Relaxed surfaces of YPd5Au2 (I4/mmm)

Miller indices refer to the conventional cell with roughly a = 4.1 Å, c = 15.8 Å. A slab's termination, or an adsorbate's site, needn't be the most stable one. Unless it was free, the lattice is the bulk crystal's, which may come from another functional.

A (114) slab (8 Au, 20 Pd and 4 Y atoms), relaxed in r2SCAN:
32
Lattice="5.799 0 0 2.8995 9.8385 0 0 0 22.3617" pbc="T T F"
Y 5.799 4.756 7.641
Au 5.799 9.642 7.594
Pd 1.461 2.238 7.69
Pd 4.338 2.238 7.69
Au 2.9 9.696 7.678
Pd 2.9 4.756 7.755
Pd 4.345 7.215 7.753
Pd 7.253 7.215 7.753
Pd 1.468 0.512 10.004
Pd 4.331 0.512 10.004
Y 2.9 3.004 10.031
Pd 5.799 3.03 9.975
Pd 4.377 5.49 10.02
Pd 7.221 5.49 10.02
Au 2.9 7.912 10.029
Au 5.799 7.955 10.015
Y 5.799 1.292 12.331
Au 2.9 6.222 12.333
Au 5.799 6.179 12.347
Pd 4.377 8.644 12.342
Pd 7.221 8.644 12.342
Pd 2.9 1.266 12.387
Pd 1.431 3.784 12.358
Pd 4.368 3.784 12.358
Pd 4.345 6.919 14.609
Pd 7.253 6.919 14.609
Pd 2.9 9.378 14.607
Pd 1.438 2.058 14.672
Pd 4.361 2.058 14.672
Au 2.9 4.438 14.683
Y 5.799 9.378 14.721
Au 5.799 4.492 14.767

A (114) slab with C added as an adsorbate (16 Au, 1 C, 40 Pd and 8 Y atoms), relaxed in r2SCAN with the first 32 atoms held:
65
Lattice="2.8995 9.8385 0 -11.5981 0 0 0 0 22.3617" pbc="T T F"
Au -5.799 9.642 6.344
Au 0 9.642 6.344
Pd -10.137 2.238 6.44
Pd -7.26 2.238 6.44
Pd -4.338 2.238 6.44
Pd -1.461 2.238 6.44
Y -5.799 4.756 6.391
Y 0 4.756 6.391
Au -8.699 9.696 6.428
Au -2.9 9.696 6.428
Pd -8.699 4.756 6.505
Pd -2.9 4.756 6.505
Pd -7.253 7.215 6.503
Pd -4.345 7.215 6.503
Pd -1.454 7.215 6.503
Pd 1.454 7.215 6.503
Pd -5.799 3.03 8.725
Pd 0 3.03 8.725
Pd -10.13 0.512 8.754
Pd -7.268 0.512 8.754
Pd -4.331 0.512 8.754
Pd -1.468 0.512 8.754
Y -8.699 3.004 8.781
Y -2.9 3.004 8.781
Pd -7.221 5.49 8.77
Pd -4.377 5.49 8.77
Pd -1.422 5.49 8.77
Pd 1.422 5.49 8.77
Au -8.699 7.912 8.779
Au -2.9 7.912 8.779
Au -5.799 7.955 8.765
Au 0 7.955 8.765
Y -0.001 1.28 11.04
Y -5.803 1.29 11.075
Pd -2.892 1.253 11.149
Pd -10.168 3.774 11.134
Pd -7.235 3.775 11.115
Pd -4.364 3.762 11.115
Pd -1.432 3.767 11.131
Au -8.697 6.236 11.088
Au -5.79 6.156 11.087
Au -2.902 6.217 11.073
Au -0.008 6.169 11.084
Pd -7.207 8.647 11.098
Pd -4.372 8.639 11.09
Pd -1.428 8.64 11.09
Pd 1.414 8.651 11.1
Pd -8.712 1.257 11.153
Pd -7.255 2.046 13.438
Pd -4.354 2.044 13.44
Au -8.667 4.468 13.435
Au -2.949 4.482 13.439
Pd -7.193 6.87 13.367
Pd -4.349 6.918 13.356
Pd -1.474 6.924 13.354
Pd 1.418 6.886 13.367
Pd -8.685 9.141 13.351
Pd -2.899 9.389 13.364
Pd -10.131 2.117 13.478
Pd -1.508 2.14 13.47
Au -5.796 4.459 13.537
Au -0.018 4.542 13.521
Y -5.714 9.333 13.478
Y -0.073 9.331 13.474
C -0.035 1.06 13.981

A (114) slab with C added as an adsorbate (16 Au, 1 C, 40 Pd and 8 Y atoms), relaxed in r2SCAN with the first 32 atoms held:
65
Lattice="2.8995 9.8385 0 -11.5981 0 0 0 0 22.3617" pbc="T T F"
Au -5.799 9.642 6.344
Au 0 9.642 6.344
Pd -10.137 2.238 6.44
Pd -7.26 2.238 6.44
Pd -4.338 2.238 6.44
Pd -1.461 2.238 6.44
Y -5.799 4.756 6.391
Y 0 4.756 6.391
Au -8.699 9.696 6.428
Au -2.9 9.696 6.428
Pd -8.699 4.756 6.505
Pd -2.9 4.756 6.505
Pd -7.253 7.215 6.503
Pd -4.345 7.215 6.503
Pd -1.454 7.215 6.503
Pd 1.454 7.215 6.503
Pd -5.799 3.03 8.725
Pd 0 3.03 8.725
Pd -10.13 0.512 8.754
Pd -7.268 0.512 8.754
Pd -4.331 0.512 8.754
Pd -1.468 0.512 8.754
Y -8.699 3.004 8.781
Y -2.9 3.004 8.781
Pd -7.221 5.49 8.77
Pd -4.377 5.49 8.77
Pd -1.422 5.49 8.77
Pd 1.422 5.49 8.77
Au -8.699 7.912 8.779
Au -2.9 7.912 8.779
Au -5.799 7.955 8.765
Au 0 7.955 8.765
Y -5.801 1.294 11.038
Pd -8.698 1.254 11.133
Pd -2.899 1.264 11.138
Y 0.003 1.279 11.067
Pd -10.166 3.778 11.106
Pd -7.231 3.777 11.108
Pd -4.369 3.777 11.113
Pd -1.429 3.777 11.112
Au -8.7 6.223 11.09
Au -5.789 6.164 11.103
Au -2.898 6.224 11.087
Au -0.011 6.167 11.104
Pd -7.208 8.629 11.092
Pd 1.411 8.636 11.091
Pd -4.377 8.651 11.124
Pd -1.421 8.654 11.126
Pd -10.15 2.041 13.419
Pd -7.247 2.006 13.413
Pd -4.375 1.995 13.416
Pd -1.417 2.024 13.426
Au -8.693 4.422 13.426
Au -2.903 4.351 13.417
Pd -7.23 6.904 13.356
Pd 1.432 6.913 13.357
Pd -8.693 9.351 13.351
Au -5.823 4.437 13.529
Au 0.027 4.454 13.528
Pd -4.379 6.829 13.469
Pd -1.425 6.837 13.47
Y -5.875 9.408 13.491
Pd -2.906 9.422 13.52
Y 0.075 9.414 13.489
C -2.904 7.686 14.259

A (114) slab with CH3 added as an adsorbate (16 Au, 1 C, 3 H, 40 Pd and 8 Y atoms), relaxed in r2SCAN with the first 32 atoms held:
68
Lattice="2.8995 9.8385 0 -11.5981 0 0 0 0 22.3617" pbc="T T F"
Au -5.799 9.642 6.344
Au 0 9.642 6.344
Pd -10.137 2.238 6.44
Pd -7.26 2.238 6.44
Pd -4.338 2.238 6.44
Pd -1.461 2.238 6.44
Y -5.799 4.756 6.391
Y 0 4.756 6.391
Au -8.699 9.696 6.428
Au -2.9 9.696 6.428
Pd -8.699 4.756 6.505
Pd -2.9 4.756 6.505
Pd -7.253 7.215 6.503
Pd -4.345 7.215 6.503
Pd -1.454 7.215 6.503
Pd 1.454 7.215 6.503
Pd -5.799 3.03 8.725
Pd 0 3.03 8.725
Pd -10.13 0.512 8.754
Pd -7.268 0.512 8.754
Pd -4.331 0.512 8.754
Pd -1.468 0.512 8.754
Y -8.699 3.004 8.781
Y -2.9 3.004 8.781
Pd -7.221 5.49 8.77
Pd -4.377 5.49 8.77
Pd -1.422 5.49 8.77
Pd 1.422 5.49 8.77
Au -8.699 7.912 8.779
Au -2.9 7.912 8.779
Au -5.799 7.955 8.765
Au 0 7.955 8.765
Pd -8.7 1.264 11.135
Y -5.801 1.295 11.075
Pd -2.901 1.271 11.132
Y 0.001 1.291 11.079
Pd -10.169 3.785 11.109
Pd -7.227 3.783 11.107
Pd -4.366 3.795 11.106
Pd -1.439 3.785 11.105
Au -8.703 6.22 11.078
Au -5.795 6.179 11.092
Au -2.872 6.238 11.129
Au -0.017 6.178 11.094
Pd -7.225 8.64 11.09
Pd -4.375 8.644 11.085
Pd 1.415 8.645 11.096
Pd -1.417 8.654 11.088
Pd 1.477 6.882 13.334
Pd -2.922 9.377 13.35
Pd -10.164 2.048 13.423
Pd -7.238 2.042 13.417
Pd -4.365 2.053 13.419
Pd -1.439 2.058 13.421
Au -8.69 4.415 13.432
Au -2.912 4.435 13.428
Pd -7.259 6.905 13.355
Pd -4.375 6.912 13.363
Pd -8.701 9.369 13.353
Au -5.805 4.483 13.53
Au -0.004 4.475 13.503
Pd -1.473 6.951 13.459
Y -5.808 9.368 13.467
Y 0.004 9.401 13.491
C -0.744 7.598 15.317
H 0.349 7.607 15.473
H -1.163 8.564 15.649
H -1.142 6.837 15.987
